Relaxed structures from a DFT study of As on Si's site at the C core of the basal 90° Shockley partial in SiC (P63mc)

They can include metastable forms and reference structures, such as a clean host or a free molecule. Learned potentials proposed many of the starting structures, and made any amorphous part.

The defect in the dipole's cell (AsC448Si447, charge +1), relaxed in r2SCAN:
896
Lattice="19.5527 -20.1928 -1.5565 17.7566 20.1928 1.5522 0 0 12.3107" pbc="T T T"
Si 8.966 -2.397 -0.183
C 8.887 -5.507 -0.062
C 17.58 -17.964 -0.014
Si 19.37 -17.341 -0.009
C 19.456 -15.449 -0.01
Si 15.939 -14.795 -0.011
Si 21.243 -14.823 -0.011
C 15.97 -12.905 -0.011
C 21.284 -12.921 -0.013
Si 14.206 -12.276 -0.011
Si 19.512 -12.288 -0.012
Si 24.852 -12.308 -0.02
C 14.205 -10.402 -0.012
C 19.521 -10.396 -0.011
C 24.866 -10.397 -0.014
Si 12.429 -9.794 -0.014
Si 17.743 -9.767 -0.011
Si 23.084 -9.755 -0.012
Si 28.433 -9.758 -0.016
C 12.412 -7.918 -0.018
C 17.721 -7.873 -0.01
C 23.076 -7.844 -0.009
C 28.442 -7.83 -0.009
Si 8.881 -7.359 -0.034
Si 14.172 -7.288 -0.011
Si 19.491 -7.242 -0.009
Si 24.858 -7.197 -0.009
Si 30.234 -7.203 -0.017
C 14.131 -5.408 -0.007
C 19.437 -5.351 -0.008
C 24.829 -5.285 -0.003
C 30.261 -5.287 -0.021
Si 10.641 -4.899 -0.014
Si 5.406 -4.814 -0.021
Si 15.877 -4.753 -0.006
Si 21.203 -4.707 -0.009
Si 32.081 -4.688 -0.012
Si 26.619 -4.617 0.031
C 10.647 -3.064 0
C 5.49 -2.927 -0.019
C 15.774 -2.858 0.001
C 21.086 -2.811 -0.011
C 32.164 -2.782 -0.016
Si 13.993 -2.26 0.007
Si 3.788 -2.239 0.011
Si 19.269 -2.199 -0.005
Si 24.643 -2.115 0.012
Si 30.375 -2.106 -0.029
C 13.786 -0.367 0.028
C 19.056 -0.313 -0.003
C 36.012 -0.303 -0.006
C 26.564 -2.683 0.091
C 4.056 -0.346 0.071
Si 5.929 0.243 0.124
Si 12.004 0.238 0.104
Si 27.17 0.538 0.371
Si 9.401 0.209 1.209
C 8.07 -3.03 1.363
Si 25.079 0.535 1.404
C 8.967 2.096 1.413
C 20.232 -17.98 1.533
Si 22.039 -17.361 1.536
C 22.12 -15.465 1.529
C 16.807 -15.432 1.527
Si 18.584 -14.808 1.527
Si 23.918 -14.849 1.521
C 13.326 -12.882 1.528
C 18.624 -12.912 1.527
C 23.954 -12.938 1.521
Si 16.857 -12.282 1.527
Si 22.178 -12.294 1.525
C 11.549 -10.411 1.526
C 16.861 -10.398 1.527
C 22.192 -10.394 1.527
C 27.54 -10.407 1.522
Si 9.772 -9.81 1.524
Si 15.085 -9.779 1.527
Si 20.409 -9.762 1.528
Si 25.76 -9.752 1.525
C 9.764 -7.944 1.511
C 15.064 -7.894 1.526
C 20.392 -7.862 1.529
C 25.762 -7.831 1.529
Si 11.529 -7.331 1.527
Si 16.826 -7.259 1.529
Si 22.168 -7.225 1.529
Si 27.549 -7.186 1.534
C 6.255 -5.457 1.516
C 11.509 -5.467 1.531
C 16.773 -5.372 1.532
C 22.119 -5.33 1.531
C 27.557 -5.267 1.547
Si 8.026 -4.882 1.458
Si 13.242 -4.793 1.531
Si 18.529 -4.728 1.532
Si 23.893 -4.675 1.533
Si 29.385 -4.654 1.533
C 2.889 -2.871 1.541
C 13.167 -2.898 1.542
C 18.413 -2.833 1.534
C 23.775 -2.781 1.536
C 29.455 -2.758 1.533
Si 6.369 -2.36 1.527
Si 11.396 -2.318 1.532
Si 16.614 -2.219 1.542
Si 21.94 -2.175 1.533
Si 33.117 -2.172 1.527
C 21.692 -0.293 1.53
C 33.361 -0.28 1.501
Si 19.896 0.328 1.54
Si 35.162 0.337 1.524
Si 29.927 0.395 1.524
C 14.382 2.178 1.548
C 19.724 2.22 1.541
Si 5.179 2.798 1.544
Si 10.749 2.762 1.518
Si 16.157 2.825 1.545
Si 21.47 2.865 1.54
Si 31.858 2.894 1.544
C 5.249 4.698 1.535
C 10.688 4.661 1.529
C 16.068 4.713 1.542
C 21.395 4.75 1.545
C 31.921 4.78 1.543
Si 7.053 5.311 1.509
Si 12.47 5.321 1.54
Si 17.84 5.357 1.542
Si 28.426 5.457 1.548
C 7.078 7.231 1.526
C 12.444 7.228 1.54
C 17.797 7.251 1.543
C 23.117 7.283 1.547
C 28.425 7.322 1.543
Si 10.655 7.859 1.537
Si 16.014 7.873 1.543
Si 21.341 7.887 1.544
Si 26.65 7.914 1.548
C 10.658 9.774 1.541
C 16.006 9.766 1.543
C 21.328 9.765 1.542
C 26.643 9.776 1.538
Si 14.229 10.405 1.543
Si 19.557 10.397 1.543
Si 24.866 10.381 1.54
C 24.864 12.249 1.535
C 14.251 12.31 1.546
C 19.571 12.287 1.544
Si 16.04 12.931 1.546
Si 21.346 12.898 1.542
C 16.096 14.825 1.549
C 21.388 14.78 1.543
Si 17.891 15.45 1.549
Si 27.662 -2.092 1.607
C 11.152 -0.424 1.599
C 1.346 -0.316 1.551
C 16.393 -0.332 1.558
Si 3.151 0.303 1.568
Si 14.578 0.286 1.587
C 3.354 2.194 1.551
C 30.083 2.289 1.558
C 24.91 2.387 1.551
Si 26.663 2.991 1.602
C 26.664 4.847 1.573
Si 23.147 5.404 1.551
C 18.005 17.347 1.555
Si 16.256 17.995 1.552
C 28.156 -0.238 1.737
C 6.746 -0.524 1.759
C 8.277 -0.53 2.473
Si 8.806 -2.361 2.906
Si 8.881 -7.344 3.045
C 8.877 -5.481 3.02
Si 24.683 -2.119 3.044
C 24.409 -0.237 3.001
C 30.82 -0.248 3.015
Si 22.555 0.36 3.049
Si 7.936 2.723 2.972
C 7.954 4.643 3.025
C 17.575 -17.964 3.066
Si 19.366 -17.34 3.069
C 19.453 -15.448 3.067
Si 15.95 -14.782 3.067
Si 21.24 -14.822 3.066
C 15.977 -12.897 3.067
C 21.283 -12.92 3.064
Si 14.209 -12.279 3.068
Si 19.511 -12.288 3.066
Si 24.854 -12.309 3.058
C 14.207 -10.405 3.067
C 19.521 -10.396 3.067
C 24.867 -10.398 3.063
Si 12.432 -9.798 3.065
Si 17.742 -9.768 3.067
Si 23.085 -9.755 3.066
Si 28.432 -9.757 3.064
C 12.419 -7.928 3.06
C 17.72 -7.874 3.068
C 23.077 -7.845 3.068
C 28.442 -7.83 3.074
Si 14.174 -7.288 3.063
Si 19.49 -7.243 3.068
Si 24.859 -7.198 3.068
Si 30.235 -7.203 3.075
C 14.134 -5.408 3.065
C 19.435 -5.352 3.071
C 24.832 -5.288 3.069
C 30.263 -5.288 3.084
Si 5.407 -4.82 3.065
Si 10.616 -4.838 3.05
Si 15.876 -4.749 3.071
Si 21.201 -4.708 3.07
Si 32.088 -4.695 3.074
Si 26.622 -4.619 3.075
C 5.495 -2.941 3.073
C 10.574 -2.939 3.058
C 15.771 -2.854 3.078
C 21.08 -2.816 3.071
C 32.183 -2.801 3.079
C 26.572 -2.687 3.078
Si 13.983 -2.251 3.085
Si 3.783 -2.248 3.08
Si 19.266 -2.2 3.074
Si 30.413 -2.11 3.07
C 13.699 -0.367 3.139
C 3.973 -0.35 3.11
C 19.046 -0.315 3.072
C 36.002 -0.301 3.075
Si 5.763 0.241 3.146
Si 0.504 0.322 3.093
Si 17.251 0.312 3.085
Si 32.564 0.361 3.052
C 6.069 2.131 3.067
C 11.662 2.12 3.084
C 17.07 2.204 3.081
C 22.354 2.247 3.081
C 32.711 2.256 3.076
C 27.526 2.377 3.148
Si 13.454 2.787 3.088
Si 18.827 2.845 3.078
Si 24.071 2.93 3.101
Si 34.485 2.871 3.076
Si 29.277 2.999 3.093
C 13.377 4.682 3.079
C 18.74 4.731 3.08
C 24.03 4.801 3.101
C 29.3 4.851 3.083
Si 9.756 5.284 3.064
Si 15.159 5.339 3.081
Si 20.501 5.375 3.082
Si 25.782 5.444 3.107
Si 31.07 5.436 3.082
C 9.758 7.209 3.074
C 15.122 7.24 3.081
C 20.462 7.263 3.082
C 25.769 7.311 3.091
Si 7.977 7.866 3.069
Si 13.334 7.864 3.081
Si 18.683 7.88 3.081
Si 23.993 7.903 3.086
Si 29.31 7.917 3.082
C 13.332 9.768 3.082
C 18.671 9.766 3.082
C 23.982 9.77 3.08
Si 11.553 10.422 3.081
Si 16.898 10.401 3.082
Si 22.21 10.39 3.081
C 11.568 12.345 3.085
C 16.918 12.298 3.084
C 22.216 12.27 3.08
Si 18.699 12.919 3.084
Si 23.988 12.866 3.074
Si 13.366 12.953 3.084
C 18.753 14.808 3.087
C 13.412 14.852 3.085
Si 20.537 15.427 3.085
Si 15.222 15.469 3.087
C 15.329 17.367 3.088
Si 18.91 17.98 3.095
Si 11.823 0.221 3.189
Si 27.876 0.565 3.443
Si 8.335 0.214 4.293
C 8.056 -3.008 4.495
Si 29.97 0.541 4.472
C 8.795 2.081 4.502
C 20.231 -17.978 4.607
Si 22.036 -17.358 4.61
C 22.119 -15.464 4.603
C 16.805 -15.434 4.606
Si 18.584 -14.809 4.607
Si 23.917 -14.847 4.596
C 13.322 -12.889 4.607
C 18.623 -12.913 4.606
C 23.954 -12.937 4.597
Si 16.857 -12.282 4.607
Si 22.178 -12.294 4.602
C 11.549 -10.411 4.603
C 16.86 -10.398 4.607
C 22.192 -10.394 4.604
C 27.539 -10.409 4.599
Si 9.773 -9.811 4.598
Si 15.085 -9.777 4.605
Si 20.41 -9.761 4.605
Si 25.76 -9.752 4.603
C 9.765 -7.946 4.584
C 15.063 -7.892 4.604
C 20.394 -7.86 4.607
C 25.761 -7.829 4.608
Si 11.528 -7.328 4.589
Si 16.825 -7.259 4.606
Si 22.171 -7.223 4.607
Si 27.544 -7.177 4.613
C 6.256 -5.463 4.597
C 11.508 -5.46 4.582
C 16.772 -5.371 4.609
C 22.126 -5.325 4.608
C 27.535 -5.243 4.625
Si 8.018 -4.872 4.556
Si 13.249 -4.803 4.603
Si 18.528 -4.728 4.61
Si 23.904 -4.668 4.607
Si 29.339 -4.603 4.609
C 2.891 -2.865 4.621
C 13.182 -2.919 4.613
C 18.412 -2.834 4.613
C 23.809 -2.766 4.599
C 29.337 -2.629 4.605
Si 11.416 -2.37 4.625
Si 6.373 -2.301 4.608
Si 16.615 -2.219 4.615
Si 21.952 -2.173 4.603
Si 33.128 -2.173 4.609
C 1.361 -0.317 4.641
C 16.406 -0.331 4.623
C 21.693 -0.293 4.58
C 33.362 -0.281 4.607
Si 14.602 0.289 4.635
Si 19.895 0.328 4.601
Si 35.16 0.338 4.617
Si 25.119 0.387 4.6
C 3.368 2.189 4.634
C 14.398 2.181 4.622
C 19.72 2.22 4.616
C 24.957 2.285 4.632
C 30.141 2.391 4.621
Si 10.678 2.69 4.591
Si 5.198 2.784 4.626
Si 16.165 2.828 4.619
Si 21.464 2.866 4.617
Si 31.892 2.937 4.618
C 10.655 4.621 4.609
C 5.256 4.688 4.615
C 16.072 4.715 4.619
C 21.392 4.751 4.621
C 26.662 4.834 4.649
C 31.941 4.809 4.619
Si 7.06 5.298 4.586
Si 12.452 5.301 4.614
Si 17.842 5.359 4.619
Si 23.141 5.416 4.627
Si 28.426 5.447 4.631
C 7.08 7.223 4.604
C 12.435 7.217 4.617
C 17.799 7.252 4.62
C 23.113 7.291 4.624
C 28.425 7.316 4.623
Si 10.653 7.859 4.613
Si 16.015 7.873 4.619
Si 21.339 7.891 4.622
Si 26.651 7.913 4.626
C 10.658 9.774 4.618
C 16.007 9.766 4.62
C 21.326 9.767 4.62
C 26.643 9.774 4.616
Si 14.23 10.407 4.62
Si 19.556 10.397 4.621
Si 24.867 10.383 4.617
C 14.251 12.313 4.623
C 19.57 12.287 4.622
C 24.866 12.254 4.612
Si 16.04 12.932 4.623
Si 21.345 12.897 4.62
C 16.095 14.826 4.625
C 21.387 14.779 4.621
Si 17.891 15.452 4.626
C 18.004 17.35 4.632
Si 16.253 17.996 4.63
Si 27.38 -2.063 4.674
C 6.594 -0.403 4.688
Si 3.178 0.298 4.666
Si 26.669 2.973 4.676
C 11.024 -0.538 4.839
C 26.893 -0.232 4.799
C 9.481 -0.556 5.516
Si 8.968 -2.393 5.97
C 17.58 -17.964 6.142
Si 19.37 -17.341 6.146
C 19.456 -15.449 6.145
Si 15.939 -14.795 6.144
Si 21.243 -14.823 6.144
C 15.97 -12.905 6.144
C 21.284 -12.921 6.142
Si 14.206 -12.276 6.144
Si 19.512 -12.288 6.143
Si 24.852 -12.308 6.135
C 14.205 -10.402 6.143
C 19.521 -10.396 6.144
C 24.866 -10.397 6.141
Si 12.429 -9.793 6.142
Si 17.743 -9.767 6.144
Si 23.084 -9.755 6.143
Si 28.432 -9.758 6.139
C 12.412 -7.917 6.137
C 17.721 -7.873 6.145
C 23.076 -7.844 6.146
C 28.442 -7.83 6.146
Si 8.881 -7.358 6.12
Si 14.172 -7.288 6.143
Si 19.491 -7.242 6.146
Si 24.858 -7.197 6.147
Si 30.234 -7.203 6.138
C 8.888 -5.506 6.092
C 14.131 -5.407 6.146
C 19.437 -5.351 6.148
C 30.261 -5.287 6.134
Si 10.642 -4.896 6.134
Si 5.406 -4.814 6.134
Si 15.877 -4.752 6.148
Si 21.203 -4.707 6.146
Si 32.081 -4.688 6.144
C 10.649 -3.06 6.143
C 5.49 -2.926 6.136
C 21.086 -2.811 6.144
C 32.164 -2.782 6.139
Si 19.269 -2.199 6.149
Si 30.375 -2.106 6.127
C 24.233 -0.261 6.104
C 36.012 -0.303 6.15
C 30.643 -0.215 6.079
Si 22.491 0.351 6.129
Si 32.497 0.372 6.125
C 11.691 2.123 6.138
Si 7.944 2.729 6.084
Si 13.469 2.804 6.148
C 7.957 4.647 6.125
Si 9.755 5.29 6.139
Si 7.976 7.867 6.146
C 24.829 -5.285 6.152
Si 26.619 -4.617 6.186
C 15.774 -2.858 6.156
C 26.564 -2.683 6.247
Si 13.993 -2.259 6.154
Si 3.788 -2.239 6.166
Si 24.643 -2.115 6.167
C 13.786 -0.366 6.179
C 4.055 -0.346 6.226
C 19.056 -0.313 6.153
Si 12.002 0.24 6.201
Si 0.499 0.323 6.167
Si 17.248 0.312 6.162
C 6.098 2.141 6.183
C 17.068 2.204 6.161
C 22.345 2.246 6.151
C 32.699 2.257 6.155
C 27.514 2.354 6.227
Si 18.829 2.843 6.158
Si 24.066 2.934 6.155
Si 29.268 2.947 6.176
Si 34.481 2.868 6.158
C 13.382 4.691 6.154
C 18.741 4.729 6.159
C 24.027 4.803 6.159
C 29.293 4.82 6.169
Si 15.163 5.343 6.155
Si 20.502 5.374 6.16
Si 25.782 5.442 6.181
Si 31.063 5.424 6.16
C 9.759 7.212 6.151
C 15.124 7.242 6.158
C 20.462 7.262 6.16
C 25.768 7.31 6.167
Si 13.335 7.864 6.154
Si 18.684 7.88 6.159
Si 23.993 7.902 6.163
Si 29.31 7.918 6.16
C 13.333 9.766 6.158
C 18.671 9.766 6.16
C 23.982 9.77 6.157
Si 11.555 10.417 6.158
Si 16.898 10.401 6.16
Si 22.21 10.389 6.158
C 11.574 12.333 6.163
C 16.918 12.299 6.162
C 22.216 12.269 6.158
Si 18.699 12.919 6.161
Si 23.989 12.863 6.153
Si 13.369 12.951 6.164
C 13.418 14.849 6.167
C 18.753 14.81 6.164
Si 20.538 15.43 6.163
Si 15.225 15.467 6.166
C 15.335 17.365 6.169
Si 18.912 17.98 6.175
Si 5.927 0.244 6.275
Si 27.17 0.538 6.526
Si 9.375 0.212 7.343
C 8.071 -3.03 7.518
Si 8.026 -4.882 7.612
Si 25.079 0.535 7.559
C 8.964 2.097 7.565
Si 10.736 2.773 7.642
C 20.233 -17.98 7.688
Si 22.039 -17.361 7.691
C 22.12 -15.465 7.684
C 16.807 -15.432 7.682
Si 18.584 -14.808 7.682
Si 23.918 -14.849 7.677
C 13.326 -12.882 7.683
C 18.624 -12.912 7.682
C 23.954 -12.938 7.676
Si 16.857 -12.282 7.682
Si 22.178 -12.294 7.681
C 11.549 -10.411 7.682
C 16.861 -10.398 7.682
C 22.192 -10.394 7.682
C 27.54 -10.407 7.678
Si 9.772 -9.81 7.679
Si 15.085 -9.779 7.682
Si 20.409 -9.762 7.683
Si 25.76 -9.752 7.68
C 9.764 -7.944 7.667
C 15.064 -7.894 7.681
C 20.392 -7.862 7.685
C 25.762 -7.831 7.685
Si 11.529 -7.331 7.681
Si 16.826 -7.26 7.684
Si 22.168 -7.225 7.685
Si 27.549 -7.186 7.69
C 6.255 -5.457 7.671
C 11.508 -5.465 7.684
C 16.773 -5.372 7.686
C 22.119 -5.33 7.687
C 27.557 -5.267 7.702
Si 13.244 -4.799 7.683
Si 18.529 -4.728 7.687
Si 23.893 -4.675 7.689
Si 29.385 -4.654 7.688
C 2.889 -2.871 7.697
C 13.169 -2.9 7.695
C 18.413 -2.833 7.689
C 23.775 -2.781 7.691
C 29.455 -2.758 7.688
Si 6.369 -2.36 7.681
Si 11.396 -2.346 7.674
Si 16.615 -2.221 7.694
Si 21.94 -2.175 7.688
Si 33.117 -2.172 7.682
C 11.141 -0.436 7.715
C 1.346 -0.316 7.706
C 16.395 -0.332 7.713
C 21.692 -0.293 7.686
C 33.361 -0.28 7.656
Si 3.151 0.303 7.723
Si 14.592 0.295 7.714
Si 19.896 0.329 7.695
Si 35.162 0.337 7.679
Si 29.927 0.395 7.679
C 3.354 2.194 7.706
C 14.384 2.18 7.703
C 19.725 2.221 7.697
C 30.083 2.289 7.714
C 24.91 2.387 7.707
Si 5.179 2.799 7.699
Si 16.163 2.828 7.699
Si 21.471 2.866 7.695
Si 31.858 2.894 7.699
C 5.249 4.698 7.69
C 10.688 4.663 7.685
C 16.068 4.714 7.697
C 21.395 4.75 7.7
C 26.664 4.847 7.729
C 31.921 4.78 7.698
Si 7.053 5.312 7.663
Si 12.471 5.323 7.691
Si 17.841 5.358 7.697
Si 23.147 5.404 7.706
Si 28.426 5.457 7.703
C 7.078 7.231 7.682
C 12.443 7.228 7.695
C 17.798 7.252 7.698
C 23.117 7.283 7.702
C 28.425 7.322 7.698
Si 10.654 7.859 7.692
Si 16.014 7.874 7.697
Si 21.341 7.888 7.699
Si 26.65 7.914 7.703
C 10.658 9.774 7.696
C 16.006 9.766 7.699
C 21.328 9.765 7.698
C 26.643 9.776 7.694
Si 14.229 10.405 7.698
Si 19.557 10.397 7.698
Si 24.866 10.381 7.695
C 24.865 12.25 7.69
C 14.251 12.31 7.702
C 19.571 12.287 7.699
Si 16.04 12.931 7.702
Si 21.346 12.898 7.697
C 16.096 14.825 7.704
C 21.388 14.781 7.698
Si 17.891 15.45 7.705
C 18.005 17.347 7.711
Si 16.256 17.995 7.707
Si 27.662 -2.092 7.763
Si 26.663 2.991 7.757
C 6.745 -0.523 7.913
C 28.156 -0.238 7.893
C 8.279 -0.529 8.63
Si 8.802 -2.363 9.061
Si 7.934 2.725 9.128
C 17.575 -17.964 9.221
Si 19.366 -17.34 9.224
C 19.453 -15.448 9.222
Si 15.95 -14.782 9.222
Si 21.24 -14.822 9.221
C 15.977 -12.897 9.222
C 21.283 -12.92 9.22
Si 14.208 -12.279 9.223
Si 19.511 -12.288 9.221
Si 24.854 -12.309 9.213
C 14.207 -10.404 9.222
C 19.521 -10.396 9.222
C 24.867 -10.398 9.219
Si 12.432 -9.798 9.22
Si 17.742 -9.768 9.222
Si 23.085 -9.755 9.221
Si 28.432 -9.757 9.219
C 12.418 -7.927 9.215
C 17.72 -7.874 9.223
C 23.077 -7.845 9.223
C 28.442 -7.83 9.229
Si 8.881 -7.345 9.201
Si 14.174 -7.29 9.219
Si 19.49 -7.243 9.224
Si 24.859 -7.198 9.223
Si 30.235 -7.203 9.231
C 8.877 -5.481 9.175
C 14.134 -5.408 9.22
C 19.435 -5.352 9.226
C 24.832 -5.288 9.224
C 30.263 -5.288 9.239
Si 5.407 -4.82 9.22
Si 10.616 -4.843 9.205
Si 15.878 -4.754 9.226
Si 21.201 -4.709 9.225
Si 32.088 -4.695 9.23
Si 26.622 -4.619 9.231
C 5.496 -2.941 9.228
C 10.574 -2.936 9.212
C 15.774 -2.855 9.233
C 21.08 -2.816 9.226
C 32.183 -2.801 9.234
C 26.572 -2.687 9.234
Si 13.988 -2.281 9.239
Si 3.783 -2.248 9.236
Si 19.266 -2.2 9.229
Si 24.683 -2.119 9.2
Si 30.413 -2.11 9.225
C 19.046 -0.315 9.228
C 36.002 -0.301 9.23
C 24.409 -0.237 9.156
C 30.82 -0.248 9.17
Si 0.504 0.322 9.249
Si 17.254 0.313 9.241
Si 22.555 0.36 9.204
Si 32.564 0.361 9.207
C 6.07 2.131 9.223
C 11.663 2.166 9.239
C 17.071 2.205 9.236
C 22.354 2.247 9.236
C 32.711 2.256 9.232
Si 13.482 2.805 9.243
Si 18.83 2.846 9.234
Si 34.485 2.871 9.232
Si 29.277 2.999 9.248
C 7.954 4.643 9.181
C 13.378 4.688 9.235
C 18.741 4.731 9.236
C 29.3 4.852 9.238
Si 9.754 5.286 9.219
Si 15.164 5.343 9.237
Si 20.502 5.375 9.237
Si 31.07 5.436 9.237
C 9.758 7.209 9.229
C 15.122 7.241 9.237
C 20.462 7.263 9.238
C 25.769 7.311 9.246
Si 7.976 7.867 9.224
Si 13.334 7.865 9.236
Si 18.684 7.88 9.237
Si 23.993 7.903 9.241
Si 29.31 7.917 9.238
C 13.332 9.769 9.238
C 18.671 9.766 9.237
C 23.982 9.77 9.235
Si 11.553 10.422 9.236
Si 16.898 10.401 9.238
Si 22.21 10.39 9.236
C 11.568 12.344 9.24
C 16.918 12.298 9.239
C 22.216 12.27 9.235
Si 18.699 12.919 9.239
Si 23.988 12.866 9.229
Si 13.366 12.953 9.239
C 18.753 14.808 9.242
C 13.412 14.852 9.24
Si 20.537 15.427 9.24
Si 15.222 15.469 9.242
C 15.329 17.367 9.244
Si 18.91 17.98 9.25
C 13.744 -0.375 9.292
C 3.974 -0.35 9.265
Si 5.763 0.241 9.301
As 11.821 0.22 9.347
C 27.526 2.377 9.304
Si 24.071 2.93 9.256
C 24.03 4.801 9.256
Si 25.782 5.444 9.262
Si 27.876 0.565 9.599
Si 8.33 0.214 10.449
Si 29.97 0.541 10.628
C 9.765 -7.946 10.739
Si 11.528 -7.329 10.745
C 11.507 -5.459 10.739
Si 8.017 -4.874 10.712
C 8.056 -3.01 10.651
C 21.693 -0.293 10.735
C 8.797 2.081 10.657
Si 7.06 5.298 10.744
C 20.231 -17.978 10.762
Si 22.036 -17.358 10.766
C 22.119 -15.464 10.758
C 16.805 -15.434 10.761
Si 18.583 -14.809 10.762
Si 23.917 -14.847 10.752
C 13.322 -12.889 10.762
C 18.623 -12.913 10.761
C 23.954 -12.937 10.752
Si 16.857 -12.282 10.762
Si 22.178 -12.294 10.757
C 11.549 -10.411 10.759
C 16.86 -10.397 10.762
C 22.192 -10.394 10.76
C 27.539 -10.409 10.755
Si 9.772 -9.811 10.754
Si 15.085 -9.777 10.76
Si 20.41 -9.761 10.761
Si 25.76 -9.752 10.758
C 15.063 -7.892 10.76
C 20.394 -7.86 10.762
C 25.761 -7.829 10.763
Si 16.826 -7.26 10.762
Si 22.171 -7.223 10.762
Si 27.544 -7.177 10.768
C 6.256 -5.463 10.752
C 16.772 -5.372 10.765
C 22.126 -5.325 10.764
C 27.535 -5.243 10.781
Si 13.251 -4.811 10.761
Si 18.529 -4.728 10.765
Si 23.904 -4.668 10.762
Si 29.339 -4.603 10.764
C 2.891 -2.865 10.776
C 13.184 -2.923 10.77
C 18.412 -2.834 10.768
C 23.809 -2.766 10.754
C 29.337 -2.629 10.761
Si 11.415 -2.409 10.79
Si 6.373 -2.302 10.764
Si 16.616 -2.221 10.774
Si 21.952 -2.173 10.758
Si 33.128 -2.173 10.764
Si 27.38 -2.063 10.829
C 6.595 -0.404 10.844
C 1.361 -0.317 10.796
C 16.408 -0.332 10.778
C 33.362 -0.281 10.762
Si 3.178 0.298 10.822
Si 14.616 0.296 10.815
Si 19.895 0.328 10.757
Si 35.159 0.338 10.772
Si 25.119 0.387 10.755
C 3.369 2.189 10.79
C 14.399 2.182 10.778
C 19.72 2.22 10.772
C 24.957 2.285 10.788
C 30.141 2.391 10.777
Si 10.666 2.707 10.774
Si 5.199 2.784 10.783
Si 16.17 2.83 10.776
Si 21.464 2.866 10.772
Si 31.892 2.937 10.773
Si 26.669 2.973 10.831
C 10.655 4.624 10.764
C 5.256 4.688 10.77
C 16.072 4.716 10.774
C 21.393 4.751 10.776
C 26.662 4.834 10.804
C 31.941 4.809 10.774
Si 12.454 5.304 10.773
Si 17.844 5.359 10.775
Si 23.141 5.417 10.782
Si 28.426 5.447 10.787
C 7.081 7.223 10.759
C 12.436 7.218 10.773
C 17.799 7.253 10.776
C 23.113 7.291 10.779
C 28.425 7.316 10.779
Si 10.652 7.859 10.769
Si 16.015 7.874 10.775
Si 21.339 7.891 10.777
Si 26.651 7.913 10.782
C 10.658 9.774 10.773
C 16.007 9.767 10.776
C 21.326 9.767 10.775
C 26.643 9.774 10.771
Si 14.23 10.407 10.776
Si 19.556 10.397 10.776
Si 24.867 10.383 10.772
C 14.251 12.313 10.778
C 19.57 12.287 10.777
C 24.866 12.254 10.767
Si 16.04 12.932 10.778
Si 21.345 12.897 10.775
C 16.095 14.826 10.78
C 21.388 14.779 10.777
Si 17.891 15.452 10.781
C 18.004 17.35 10.788
Si 16.253 17.996 10.785
C 26.893 -0.232 10.954
C 11.014 -0.581 11.061
C 9.482 -0.559 11.668
C 30.643 -0.215 12.235
Si 7.946 2.726 12.249
C 24.233 -0.261 12.259
Si 0.499 0.323 12.323
Si 17.248 0.312 12.324
Si 22.491 0.351 12.285
Si 32.497 0.372 12.28
C 6.099 2.14 12.339
C 11.689 2.12 12.294
C 17.068 2.203 12.317
C 22.345 2.246 12.307
C 32.699 2.257 12.311
Si 13.469 2.802 12.31
Si 18.829 2.842 12.314
Si 24.066 2.934 12.31
Si 29.268 2.947 12.331
Si 34.481 2.868 12.313
C 7.958 4.646 12.28
C 13.382 4.69 12.31
C 18.74 4.729 12.314
C 24.027 4.803 12.314
C 29.293 4.82 12.324
Si 9.755 5.29 12.302
Si 15.163 5.343 12.312
Si 20.502 5.374 12.316
Si 25.782 5.442 12.336
Si 31.063 5.424 12.315
C 9.759 7.212 12.307
C 15.123 7.241 12.313
C 20.462 7.262 12.316
C 25.768 7.31 12.323
Si 7.976 7.867 12.302
Si 13.335 7.864 12.311
Si 18.683 7.88 12.315
Si 23.993 7.902 12.318
Si 29.31 7.918 12.315
C 13.333 9.766 12.313
C 18.671 9.766 12.315
C 23.982 9.77 12.312
Si 11.555 10.417 12.314
Si 16.898 10.401 12.316
Si 22.21 10.389 12.314
C 11.574 12.333 12.318
C 16.918 12.299 12.317
C 22.216 12.269 12.313
Si 18.699 12.919 12.317
Si 23.989 12.863 12.308
Si 13.369 12.951 12.319
C 13.418 14.849 12.322
C 18.753 14.81 12.319
Si 20.538 15.43 12.318
Si 15.225 15.467 12.321
C 15.335 17.365 12.324
Si 18.912 17.98 12.33
C 27.514 2.354 12.382
